Relaxed structures from a DFT study of interstitial H in amorphous In-Ga-Zn oxide (In:Ga:Zn = 2:2:1)

They can include metastable forms and reference structures, such as a clean host or a free molecule. Learned potentials proposed many of the starting structures, and made any amorphous part.

A periodic cell (Ga28HIn28O98Zn14, charge -1), relaxed in HSE06:
169
Lattice="12.855 0 0 0 12.855 0 0 0 12.855" pbc="T T T"
Ga 10.029 2.897 0.039
Ga 12.414 6.598 0.138
O 5.413 3.745 0.161
Zn 7.788 9.692 0.327
O 1.121 7.446 0.385
O 10.845 7.57 0.39
O 9.692 4.693 0.527
O 8.414 2.26 0.642
Ga 0.446 3.596 0.82
In 7.503 4.575 0.84
O 8.074 11.662 0.772
O 11.644 2.638 0.975
O 5.75 10.015 1.036
O 3.251 9.163 1.091
O 0.904 10.317 1.093
O 3.681 0.942 1.16
In 6.015 11.998 1.346
O 10.859 10.748 1.376
O 12.704 0.108 1.466
Ga 1.804 0.631 1.534
In 5.241 2.237 1.566
O 12.746 5.237 1.58
O 3.265 5.432 1.675
Ga 1.409 8.68 1.777
O 1.494 2.546 1.942
O 8.432 8.921 1.993
Zn 10.828 4.959 2.113
O 7.536 6.133 2.228
Ga 12.569 11.137 2.18
Ga 11.546 1.23 2.334
In 10.552 8.529 2.252
O 6.53 0.81 2.474
Ga 4.406 9.678 2.481
O 9.826 0.598 2.559
O 6.867 3.521 2.594
In 9.212 11.412 2.614
Zn 1.506 5.751 2.703
Zn 4.379 6.418 2.85
Ga 7.167 7.859 2.808
In 8.329 2.009 2.852
O 5.349 8.106 2.906
O 12.505 9.099 2.901
O 4.757 11.509 3.058
O 10.482 6.592 3.246
O 1.898 7.572 3.214
O 1.988 0.073 3.261
O 9.709 3.705 3.29
O 4.308 2.66 3.404
Ga 2.53 2.998 3.441
In 8.628 5.498 3.942
O 3.014 9.941 3.877
O 10.004 9.868 3.885
O 7.64 11.507 3.941
O 12.246 11.783 3.881
O 11.998 1.844 3.998
O 2.283 4.697 4.183
Ga 3.082 11.794 4.213
In 6.014 0.009 4.378
In 5.894 3.63 4.5
O 12.546 5 4.511
O 5.107 5.625 4.461
O 7.762 7.462 4.595
Ga 2.081 8.6 4.746
O 7.25 1.769 4.822
In 0.496 0.478 4.896
Ga 11.435 6.38 4.944
In 11.899 10.001 4.855
O 1.729 2.341 5.015
In 10.995 3.351 5.05
Zn 9.249 8.547 5.168
O 4.167 0.053 5.386
O 7.416 4.808 5.535
Ga 1.003 4.135 5.626
O 10.079 5.29 5.601
O 11.156 8.04 5.621
O 1.793 11.855 5.617
O 3.341 7.686 5.726
Ga 8.115 11.347 5.717
In 3.642 5.562 5.879
O 0.745 9.175 5.88
O 9.355 12.73 5.973
Zn 3.329 1.766 6.056
O 4.857 3.012 6.233
Ga 8.336 1.413 6.276
O 9.43 2.858 6.326
O 6.546 12.074 6.334
In 6.682 6.683 6.403
O 8.536 9.771 6.465
O 12.425 3.415 6.651
O 11.265 10.594 6.801
O 2.096 4.855 6.925
Zn 4.768 11.727 6.95
O 12.735 0.246 7.047
Ga 8.781 4.639 6.963
O 5.791 8.409 7.247
Ga 3.927 8.536 7.248
O 12.824 6.601 7.264
Ga 12.312 8.365 7.31
In 1.216 11.165 7.405
O 5.135 5.488 7.451
O 8.497 6.537 7.486
O 3.519 10.313 7.527
In 10.761 12.598 7.54
O 2.251 1.812 7.688
Ga 5.694 3.707 7.725
Ga 9.766 9.822 7.824
O 8.059 1.133 8.052
Zn 11.883 4.957 8.051
In 0.184 2.091 8.237
O 7.454 3.858 8.153
Zn 1.577 6.227 8.293
O 10.664 8.338 8.322
O 9.951 4.553 8.49
O 3.155 7.447 8.479
O 0.41 9.572 8.483
O 10.789 1.501 8.706
Ga 9.857 6.675 8.77
O 4.83 12.489 8.823
Ga 6.452 8.613 9.009
O 9.87 11.3 8.966
In 3.53 1.315 9.092
O 5.293 2.471 9.106
In 9.047 2.727 9.138
O 8.092 9.354 9.138
O 0.284 4.012 9.185
H 11.379 6.252 9.248
O 2.038 12.004 9.208
In 6.617 0.548 9.308
O 6.364 6.885 9.601
In 4.364 6.425 9.747
In 3.638 10.754 9.74
O 5.075 9.326 10.027
Ga 8.618 10.724 10.197
O 0.162 1.565 10.314
O 1.751 6.14 10.293
Ga 0.276 9.718 10.309
Zn 11.165 1.41 10.629
O 7.513 1.987 10.648
O 4.33 4.585 10.659
O 9.441 6.903 10.688
O 7.486 12.032 10.665
Ga 0.693 4.72 10.778
In 1.211 0.011 10.932
O 2.037 9.562 10.948
O 3.147 1.185 11.03
In 6.089 3.514 10.956
O 12.537 11.35 11.005
O 10.158 3.146 11.07
O 12.188 8.376 11.05
Zn 7.454 6.802 11.184
Zn 10.111 5.139 11.378
Zn 2.043 7.657 11.485
Ga 10.461 8.252 11.505
O 9.605 9.937 11.627
O 7.5 4.925 11.652
O 12.059 5.338 11.731
O 3.971 7.128 11.796
O 4.098 11.218 11.805
O 10.137 0.42 11.942
O 6.956 8.377 12.108
In 7.997 0.55 12.236
In 4.961 8.989 12.199
Ga 3.949 0.192 12.326
O 1.584 4.033 12.292
In 10.982 11.456 12.32
O 5.836 0.587 12.649
In 3.591 5.027 12.567
Zn 2.374 10.551 12.724
O 1.976 12.519 12.787

A periodic cell (Ga28In28O98Zn14), relaxed in r2SCAN:
168
Lattice="12.855 0 0 0 12.855 0 0 0 12.855" pbc="T T T"
Ga 12.418 6.613 0.083
O 5.46 3.759 0.167
O 10.813 7.54 0.337
Zn 7.836 9.697 0.288
O 1.131 7.442 0.378
O 9.683 4.67 0.476
O 8.402 2.254 0.623
Ga 0.454 3.603 0.828
In 7.495 4.562 0.797
O 8.126 11.649 0.753
O 11.625 2.671 0.959
O 3.678 0.996 1.146
O 3.265 9.121 1.093
O 5.795 9.977 1.076
O 0.943 10.29 1.246
O 12.712 0.193 1.434
O 10.941 10.723 1.394
In 6.053 11.967 1.364
Ga 1.839 0.672 1.537
In 5.272 2.241 1.567
O 12.723 5.246 1.559
O 3.201 5.297 1.747
Ga 1.385 8.593 1.846
O 1.478 2.56 1.982
Zn 10.814 4.925 2.041
O 8.454 8.959 1.977
O 7.556 6.157 2.134
Ga 12.628 11.301 2.142
In 10.581 8.492 2.207
Ga 11.527 1.292 2.317
O 9.844 0.57 2.535
O 6.546 0.799 2.484
Ga 4.407 9.657 2.491
O 6.9 3.538 2.609
In 9.245 11.36 2.623
Ga 7.146 7.872 2.718
In 8.342 1.986 2.839
Zn 1.347 5.71 2.855
Zn 4.172 6.478 2.929
O 5.326 8.073 2.919
O 12.567 8.705 2.962
O 4.749 11.508 3.063
O 1.966 0.024 3.241
O 10.44 6.543 3.188
O 2.122 7.469 3.223
O 9.734 3.669 3.273
O 4.336 2.631 3.429
Ga 2.569 3.035 3.433
In 8.603 5.48 3.861
O 10.064 9.808 3.873
O 3.033 9.906 3.905
O 12.261 11.721 3.88
O 11.99 1.837 4.006
O 7.662 11.501 3.95
Ga 3.086 11.771 4.212
O 2.348 4.696 4.26
In 6.022 0.01 4.395
In 5.899 3.643 4.495
O 12.646 5.093 4.472
O 5.123 5.702 4.544
O 7.757 7.468 4.504
O 7.288 1.776 4.839
Ga 11.419 6.398 4.834
Ga 2.139 8.535 4.768
In 11.974 9.889 4.805
In 0.504 0.466 4.893
O 1.741 2.335 5.003
In 10.968 3.34 5.049
Zn 9.234 8.524 5.143
O 4.163 0.052 5.4
O 7.43 4.787 5.493
Ga 1.021 4.121 5.636
O 10.1 5.283 5.561
O 1.786 11.821 5.606
O 11.146 7.992 5.658
Ga 8.129 11.351 5.732
O 3.359 7.625 5.792
O 0.783 9.088 5.896
In 3.635 5.479 5.969
O 9.388 12.736 5.974
Zn 3.347 1.767 6.051
O 4.849 3.065 6.246
In 6.519 6.715 6.168
Ga 8.378 1.436 6.287
O 6.551 12.063 6.36
O 9.462 2.91 6.466
O 8.555 9.757 6.454
O 12.412 3.422 6.62
O 11.316 10.484 6.809
Ga 8.773 4.741 6.917
O 2.023 4.87 6.997
Zn 4.762 11.704 6.951
O 12.744 0.231 7.05
O 5.762 8.414 7.225
O 8.324 6.628 7.31
Ga 12.298 8.377 7.337
Ga 3.902 8.532 7.294
In 1.254 11.135 7.419
O 5.125 5.476 7.538
O 12.766 6.622 7.533
O 3.488 10.315 7.536
In 10.786 12.558 7.548
O 2.259 1.838 7.676
Ga 5.745 3.714 7.748
Ga 9.791 9.772 7.809
Zn 11.897 4.947 7.95
O 8.07 1.135 8.05
In 0.192 2.083 8.237
O 7.534 3.927 8.186
Zn 1.595 6.27 8.373
O 10.633 8.24 8.382
O 10.024 4.974 8.505
O 0.416 9.557 8.513
O 3.151 7.482 8.572
O 10.799 1.522 8.692
Ga 9.497 6.811 8.704
O 4.825 12.461 8.824
Ga 6.451 8.565 8.973
O 9.872 11.255 8.952
In 3.524 1.295 9.095
O 5.326 2.447 9.08
In 9.056 2.74 9.117
O 8.134 9.247 9.127
O 0.169 3.998 9.195
O 2.052 12.01 9.226
In 6.622 0.511 9.289
O 6.412 6.851 9.613
In 4.403 6.354 9.737
In 3.655 10.739 9.771
O 5.12 9.321 10.028
Ga 8.602 10.665 10.173
O 0.183 1.554 10.321
O 1.778 6.088 10.344
Ga 0.3 9.693 10.342
Zn 11.188 1.404 10.614
O 7.523 1.954 10.637
O 9.455 6.897 10.614
O 4.308 4.524 10.681
O 7.485 11.982 10.653
Ga 0.672 4.684 10.775
O 3.163 1.163 11.049
O 10.154 3.152 10.997
In 6.088 3.478 10.953
O 12.21 8.318 11.032
O 2.056 9.551 10.996
O 12.541 11.323 11.039
In 1.221 12.845 10.971
Zn 7.433 6.777 11.237
Zn 10.067 5.135 11.343
Zn 2.095 7.632 11.498
Ga 10.469 8.241 11.46
O 7.556 4.891 11.58
O 9.604 9.918 11.617
O 12.024 5.365 11.666
O 4.012 7.089 11.808
O 4.124 11.186 11.848
O 10.155 0.463 11.95
O 6.985 8.364 12.119
In 7.995 0.529 12.222
In 4.972 8.973 12.222
Ga 3.969 0.166 12.345
O 1.562 3.984 12.277
In 10.949 11.461 12.326
In 3.573 5.017 12.607
O 5.848 0.575 12.667
Ga 10.015 2.869 12.835
Zn 2.375 10.512 12.793
O 1.992 12.472 12.83

A periodic cell (Ga28HIn28O98Zn14, charge +1), relaxed in r2SCAN:
169
Lattice="12.855 0 0 0 12.855 0 0 0 12.855" pbc="T T T"
Ga 12.432 6.597 0.11
O 5.445 3.732 0.191
O 10.824 7.523 0.346
Zn 7.837 9.685 0.289
O 1.146 7.423 0.401
O 9.683 4.647 0.5
O 8.393 2.241 0.626
Ga 0.459 3.574 0.841
In 7.492 4.539 0.808
O 8.127 11.638 0.753
O 11.625 2.659 0.981
O 3.281 9.108 1.106
O 5.812 9.961 1.093
O 3.701 0.94 1.166
O 0.944 10.266 1.264
O 12.726 0.187 1.444
O 10.946 10.711 1.396
In 6.049 11.958 1.369
Ga 1.856 0.646 1.551
In 5.261 2.224 1.594
O 12.744 5.224 1.573
O 3.23 5.298 1.753
Ga 1.394 8.578 1.869
O 1.498 2.538 1.988
O 8.464 8.961 1.981
Zn 10.834 4.9 2.052
O 7.546 6.155 2.128
Ga 12.631 11.296 2.141
In 10.595 8.49 2.205
Ga 11.533 1.274 2.334
O 9.848 0.554 2.54
O 6.546 0.786 2.491
Ga 4.417 9.65 2.509
O 6.906 3.538 2.628
In 9.242 11.345 2.627
Ga 7.158 7.874 2.719
In 8.346 1.971 2.833
Zn 1.425 5.691 2.789
Zn 4.209 6.479 2.923
O 5.342 8.073 2.949
O 12.578 8.663 2.988
O 4.77 11.49 3.086
O 10.446 6.537 3.167
O 2.146 7.455 3.234
O 1.982 0.025 3.265
O 9.733 3.66 3.29
O 4.337 2.617 3.454
Ga 2.565 3.004 3.458
In 8.599 5.469 3.84
O 10.081 9.802 3.873
O 3.029 9.899 3.907
O 12.271 11.709 3.882
O 11.981 1.818 4.029
O 7.695 11.523 3.995
Ga 3.095 11.758 4.225
O 2.332 4.681 4.258
In 6.035 0.004 4.414
In 5.91 3.621 4.517
O 12.609 5.038 4.487
O 7.774 7.452 4.506
O 5.135 5.683 4.558
O 7.307 1.785 4.818
Ga 11.446 6.418 4.791
Ga 2.148 8.527 4.772
In 11.993 9.88 4.809
In 0.505 0.45 4.904
O 1.734 2.32 5.026
In 10.989 3.36 5.045
Zn 9.24 8.535 5.131
O 4.176 0.021 5.419
O 7.441 4.78 5.536
O 10.109 5.328 5.529
Ga 1.009 4.103 5.642
O 1.788 11.805 5.62
O 11.165 7.99 5.663
O 3.379 7.625 5.791
Ga 8.141 11.371 5.778
In 3.598 5.496 5.943
O 0.795 9.063 5.912
Zn 3.34 1.724 6.061
In 6.5 6.701 6.131
O 9.352 12.786 6.095
Ga 8.376 1.503 6.286
O 4.865 2.995 6.251
O 6.573 12.09 6.415
O 9.451 2.989 6.503
O 8.568 9.757 6.461
O 12.402 3.405 6.646
O 11.326 10.515 6.796
Ga 8.856 4.811 6.855
O 2.018 4.848 6.998
Zn 4.784 11.678 6.969
O 12.767 0.239 7.076
O 5.771 8.362 7.239
Ga 12.335 8.339 7.336
Ga 3.911 8.509 7.31
O 8.297 6.607 7.359
In 1.276 11.117 7.435
O 5.055 5.45 7.544
O 3.504 10.293 7.549
O 12.765 6.585 7.562
In 10.828 12.545 7.576
O 2.282 1.836 7.694
Ga 5.553 3.673 7.809
Ga 9.834 9.77 7.786
O 7.805 1.542 7.994
Zn 11.89 4.92 7.973
In 0.224 2.079 8.243
O 7.338 4.186 8.448
Zn 1.601 6.228 8.391
O 10.657 8.235 8.371
O 9.981 4.951 8.504
O 0.411 9.55 8.516
O 3.136 7.468 8.578
O 10.713 1.501 8.711
Ga 9.502 6.844 8.733
H 7.202 5.11 8.776
O 9.849 11.239 8.939
O 4.856 12.402 8.852
Ga 6.472 8.485 8.983
In 3.492 1.175 9.114
O 5.255 2.407 9.132
O 8.153 9.165 9.146
In 9.069 2.811 9.168
O 0.152 3.976 9.226
O 2.084 11.996 9.243
In 6.637 0.51 9.271
O 6.451 6.734 9.594
In 4.383 6.367 9.773
In 3.675 10.679 9.782
O 5.113 9.211 10.024
Ga 8.598 10.615 10.163
O 0.169 1.499 10.297
Ga 0.298 9.674 10.348
O 1.796 6.062 10.362
Zn 11.178 1.388 10.611
O 7.536 1.95 10.642
O 9.466 6.879 10.633
O 7.519 11.98 10.609
O 4.32 4.523 10.692
Ga 0.681 4.665 10.797
O 10.173 3.164 11.017
In 6.059 3.424 10.994
O 12.218 8.291 11.031
O 2.055 9.531 11
O 12.533 11.302 11.045
In 1.216 12.815 10.995
O 3.149 1.138 11.077
Zn 7.427 6.749 11.279
Zn 10.089 5.144 11.411
Zn 2.087 7.616 11.515
Ga 10.483 8.231 11.478
O 7.542 4.862 11.591
O 9.605 9.903 11.62
O 12.041 5.354 11.691
O 4.011 7.075 11.831
O 4.141 11.143 11.847
O 10.16 0.473 11.975
O 6.984 8.358 12.105
In 7.994 0.509 12.218
Ga 3.976 0.129 12.349
O 1.571 3.957 12.293
In 4.967 8.957 12.251
In 10.937 11.457 12.329
In 3.572 4.996 12.612
O 5.853 0.548 12.652
Ga 10.017 2.84 12.849
Zn 2.374 10.482 12.804
O 2.001 12.435 12.848

A periodic cell (Ga28HIn28O98Zn14, charge +1), relaxed in HSE06:
169
Lattice="12.855 0 0 0 12.855 0 0 0 12.855" pbc="T T T"
Ga 10.014 2.839 0.002
Ga 12.423 6.586 0.131
O 5.436 3.707 0.197
O 10.83 7.533 0.342
Zn 7.809 9.678 0.315
O 1.121 7.438 0.413
O 9.68 4.638 0.509
O 8.402 2.225 0.633
Ga 0.46 3.568 0.844
In 7.489 4.525 0.826
O 8.123 11.639 0.769
O 11.626 2.658 0.986
O 3.284 9.125 1.097
O 5.799 9.983 1.073
O 3.704 0.927 1.163
O 0.966 10.297 1.288
O 10.943 10.735 1.381
In 6.056 11.964 1.381
O 12.735 0.195 1.477
Ga 1.858 0.638 1.557
In 5.249 2.215 1.605
O 12.75 5.216 1.577
O 3.258 5.339 1.728
Ga 1.379 8.601 1.868
O 1.51 2.539 1.981
O 8.462 8.919 1.978
Zn 10.832 4.884 2.07
Ga 12.617 11.296 2.143
O 7.534 6.122 2.158
In 10.583 8.484 2.204
Ga 11.536 1.28 2.351
O 6.535 0.79 2.5
Ga 4.419 9.658 2.498
O 9.852 0.568 2.558
O 6.9 3.518 2.629
In 9.256 11.367 2.621
Zn 1.485 5.709 2.728
Ga 7.166 7.847 2.736
In 8.34 1.966 2.84
Zn 4.254 6.479 2.915
O 5.356 8.085 2.93
O 12.551 8.705 2.961
O 4.785 11.487 3.086
O 10.442 6.531 3.171
O 2.12 7.487 3.228
O 1.998 0.042 3.279
O 9.729 3.653 3.307
O 4.327 2.647 3.443
Ga 2.551 2.997 3.467
In 8.601 5.455 3.857
O 10.074 9.809 3.852
O 3.044 9.911 3.912
O 12.285 11.701 3.89
O 11.981 1.812 4.048
O 7.72 11.537 3.989
O 2.303 4.684 4.235
Ga 3.101 11.764 4.23
In 6.047 12.846 4.414
In 5.907 3.613 4.518
O 12.562 5.001 4.521
O 7.771 7.435 4.521
O 5.128 5.669 4.554
O 7.315 1.77 4.816
Ga 11.426 6.401 4.798
Ga 2.149 8.545 4.766
In 11.979 9.877 4.8
In 0.506 0.442 4.906
O 1.736 2.32 5.034
In 10.991 3.356 5.061
Zn 9.234 8.545 5.117
O 4.189 0.013 5.411
O 7.437 4.768 5.532
O 10.087 5.324 5.533
Ga 1.001 4.1 5.635
O 11.167 7.984 5.647
O 1.795 11.82 5.634
O 3.37 7.639 5.786
Ga 8.15 11.372 5.771
In 3.589 5.522 5.925
O 0.781 9.063 5.89
Zn 3.347 1.718 6.062
O 9.344 12.785 6.121
O 4.902 2.952 6.25
In 6.506 6.675 6.151
Ga 8.368 1.499 6.293
O 6.575 12.074 6.391
O 9.448 2.981 6.496
O 8.574 9.761 6.452
O 12.411 3.388 6.661
O 11.316 10.516 6.777
Ga 8.852 4.793 6.862
O 2.025 4.853 6.97
Zn 4.792 11.684 6.973
O 12.759 0.242 7.082
O 5.776 8.346 7.236
Ga 12.337 8.339 7.321
Ga 3.923 8.506 7.307
O 8.285 6.574 7.385
In 1.285 11.128 7.438
O 5.076 5.438 7.485
O 12.764 6.59 7.574
O 3.519 10.286 7.558
In 10.829 12.543 7.577
O 2.299 1.817 7.708
Ga 5.564 3.671 7.793
Ga 9.839 9.769 7.773
O 7.781 1.552 7.996
Zn 11.908 4.905 7.983
In 0.25 2.075 8.242
O 10.646 8.226 8.343
O 7.347 4.18 8.446
Zn 1.606 6.221 8.386
O 9.993 4.941 8.502
O 0.401 9.569 8.495
O 3.161 7.436 8.555
O 10.673 1.483 8.718
Ga 9.52 6.824 8.726
H 7.217 5.103 8.759
O 9.865 11.226 8.93
O 4.865 12.428 8.852
Ga 6.464 8.49 8.982
In 3.518 1.2 9.125
O 5.255 2.44 9.146
O 8.131 9.187 9.141
In 9.059 2.793 9.177
O 0.18 3.968 9.236
O 2.087 11.981 9.244
In 6.639 0.525 9.289
O 6.426 6.745 9.6
In 4.374 6.399 9.812
In 3.675 10.686 9.778
O 5.097 9.214 10.018
Ga 8.606 10.622 10.15
O 0.158 1.465 10.268
Ga 0.294 9.687 10.329
O 1.798 6.073 10.365
Zn 11.169 1.38 10.605
O 9.471 6.875 10.627
O 7.547 12.002 10.596
O 7.522 1.958 10.654
O 4.336 4.552 10.709
Ga 0.69 4.679 10.802
O 10.158 3.157 11.025
In 6.061 3.441 11.008
O 12.206 8.314 11.006
O 2.043 9.535 10.989
In 1.223 12.811 10.981
O 3.151 1.127 11.07
O 12.538 11.306 11.051
Zn 7.426 6.761 11.27
Zn 10.099 5.141 11.421
Zn 2.069 7.628 11.53
Ga 10.484 8.231 11.472
O 7.513 4.876 11.63
O 9.609 9.903 11.604
O 12.049 5.363 11.693
O 3.997 7.092 11.844
O 4.124 11.148 11.829
O 10.153 0.452 11.97
O 6.963 8.364 12.105
In 7.995 0.504 12.223
In 4.959 8.968 12.248
Ga 3.975 0.125 12.347
O 1.571 3.973 12.302
In 10.931 11.445 12.31
In 3.581 4.996 12.609
O 5.857 0.518 12.655
Zn 2.365 10.492 12.794
O 1.991 12.453 12.837

A periodic cell (Ga28HIn28O98Zn14, charge +1), relaxed in r2SCAN:
169
Lattice="12.855 0 0 0 12.855 0 0 0 12.855" pbc="T T T"
Ga 9.998 2.868 0.005
Ga 12.425 6.61 0.105
O 5.451 3.753 0.205
Zn 7.839 9.695 0.295
O 1.145 7.42 0.407
O 10.815 7.531 0.356
O 9.668 4.672 0.515
O 8.385 2.254 0.644
Ga 0.436 3.584 0.849
In 7.48 4.562 0.826
O 8.119 11.644 0.771
O 11.611 2.664 0.971
O 3.272 9.124 1.111
O 5.801 9.968 1.102
O 3.693 0.966 1.172
O 0.939 10.28 1.235
O 12.715 0.188 1.42
O 10.938 10.724 1.389
In 6.035 11.964 1.37
Ga 1.848 0.664 1.551
In 5.266 2.229 1.601
O 12.725 5.237 1.582
O 3.219 5.291 1.763
Ga 1.405 8.596 1.857
O 1.484 2.551 1.991
O 8.471 8.971 1.998
Zn 10.814 4.947 2.065
Ga 12.63 11.299 2.128
O 7.537 6.164 2.159
In 10.61 8.509 2.205
Ga 11.524 1.269 2.313
O 6.548 0.782 2.51
Ga 4.411 9.657 2.514
O 9.837 0.565 2.553
In 9.239 11.356 2.636
O 6.903 3.541 2.652
Ga 7.15 7.892 2.722
Zn 1.423 5.705 2.772
In 8.339 1.981 2.856
Zn 4.193 6.484 2.929
O 5.332 8.077 2.957
O 12.594 8.699 2.974
O 4.75 11.501 3.087
O 10.433 6.567 3.215
O 2.154 7.461 3.223
O 1.973 0.026 3.261
O 9.719 3.688 3.284
O 4.324 2.634 3.454
Ga 2.554 3.023 3.455
In 8.589 5.494 3.874
O 10.116 9.83 3.874
O 3.033 9.898 3.924
O 12.272 11.724 3.864
O 12.003 1.825 3.99
O 7.672 11.451 3.995
Ga 3.074 11.761 4.237
O 2.305 4.698 4.264
In 6.023 12.816 4.415
In 5.903 3.613 4.525
O 12.568 5.032 4.508
O 7.748 7.489 4.53
O 5.12 5.673 4.551
Ga 2.176 8.502 4.778
In 12.042 9.894 4.8
In 0.502 0.463 4.897
O 7.262 1.758 4.86
Ga 11.41 6.403 4.856
O 1.737 2.328 5.028
In 11.012 3.357 4.997
Zn 9.273 8.546 5.053
O 4.158 0.028 5.429
Ga 1.001 4.107 5.647
O 7.434 4.833 5.569
O 10.046 5.317 5.578
O 1.748 11.79 5.617
O 11.172 8.009 5.676
O 3.4 7.595 5.803
Ga 8.122 11.293 5.78
O 0.81 9.027 5.904
In 3.614 5.441 5.975
O 9.364 12.694 6.012
Zn 3.351 1.753 6.067
In 6.41 6.706 6.113
Ga 8.357 1.387 6.29
O 4.856 3.057 6.269
O 9.495 2.833 6.38
O 6.545 12.004 6.393
O 8.665 9.709 6.498
O 12.391 3.414 6.641
O 11.438 10.615 6.78
Ga 8.829 4.55 6.862
O 2.025 4.812 7.017
Zn 4.743 11.677 6.978
O 12.752 0.297 7.074
H 8.247 8.057 7.201
Ga 12.411 8.317 7.328
O 5.751 8.404 7.252
Ga 3.887 8.517 7.325
O 8.247 7.096 7.392
O 5.133 5.474 7.526
O 12.795 6.562 7.519
In 1.208 11.168 7.451
O 3.47 10.298 7.566
In 10.789 12.656 7.563
O 2.28 1.847 7.699
Ga 5.756 3.72 7.765
Ga 10.011 9.855 7.759
Zn 11.861 4.93 7.939
O 8.025 1.159 8.056
O 7.57 3.948 8.177
In 0.225 2.117 8.255
O 9.954 5.105 8.373
Zn 1.602 6.187 8.406
O 10.72 8.285 8.38
O 0.433 9.54 8.521
O 3.133 7.44 8.577
O 10.753 1.578 8.733
Ga 9.556 6.896 8.74
O 4.81 12.454 8.845
O 9.901 11.277 8.939
Ga 6.427 8.54 9.024
In 3.541 1.312 9.121
O 5.347 2.463 9.1
In 8.978 2.697 9.221
O 0.126 4.022 9.217
O 8.11 9.214 9.171
O 2.039 12.011 9.246
In 6.611 0.475 9.312
O 6.392 6.814 9.641
In 4.38 6.355 9.783
In 3.635 10.725 9.79
O 5.08 9.28 10.061
Ga 8.62 10.647 10.142
O 0.188 1.573 10.329
O 1.772 6.07 10.377
Ga 0.3 9.693 10.354
Zn 11.2 1.449 10.641
O 9.472 6.911 10.629
O 7.495 1.937 10.67
O 4.286 4.508 10.703
O 7.527 11.979 10.653
Ga 0.647 4.68 10.806
In 1.216 0.001 10.985
O 10.129 3.185 11.02
In 6.06 3.466 11
O 2.052 9.545 11.01
O 12.536 11.33 11.033
O 3.168 1.177 11.07
O 12.22 8.315 11.055
Zn 7.423 6.765 11.257
Zn 10.041 5.163 11.419
Zn 2.083 7.631 11.514
Ga 10.481 8.258 11.493
O 7.553 4.877 11.602
O 9.613 9.929 11.616
O 12.006 5.366 11.696
O 3.995 7.075 11.843
O 4.128 11.183 11.861
O 10.161 0.497 11.973
In 7.997 0.512 12.249
O 6.978 8.335 12.167
O 1.543 3.974 12.299
In 4.964 8.958 12.255
In 10.948 11.482 12.325
Ga 3.97 0.162 12.354
In 3.549 5.004 12.619
O 5.851 0.568 12.673
Zn 2.38 10.515 12.801
O 1.995 12.475 12.837
